Relaxed surfaces of Si4Ga3S3 (P-3m1)

Miller indices refer to the conventional cell with roughly a = 3.7 Å, c = 35.2 Å. A slab's termination, or an adsorbate's site, needn't be the most stable one. Unless it was free, the lattice is the bulk crystal's, which may come from another functional.

A (0001) slab (6 Ga, 6 S and 8 Si atoms), relaxed in r2SCAN+rVV10 with the first 14 atoms held:
20
Lattice="3.7158 0 0 -1.8579 3.218 0 0 0 46.3166" pbc="T T F"
S 0 2.145 11.421
S 0 0 14.574
Ga 0 2.145 15.572
Si 0 2.145 17.963
Si 1.858 1.073 18.797
Si 1.858 1.073 21.146
Si 0 0 21.984
Si 0 0 24.332
Si 0 2.145 25.171
Si 0 2.145 27.519
Si 1.858 1.073 28.354
Ga 1.858 1.073 30.745
S 0 0 31.743
S 1.858 1.073 34.895
S 0 2.145 6.97
Ga 0 0 7.976
Ga 0 0 10.416
Ga 0 0 35.9
Ga 0 0 38.341
S 1.858 1.073 39.347
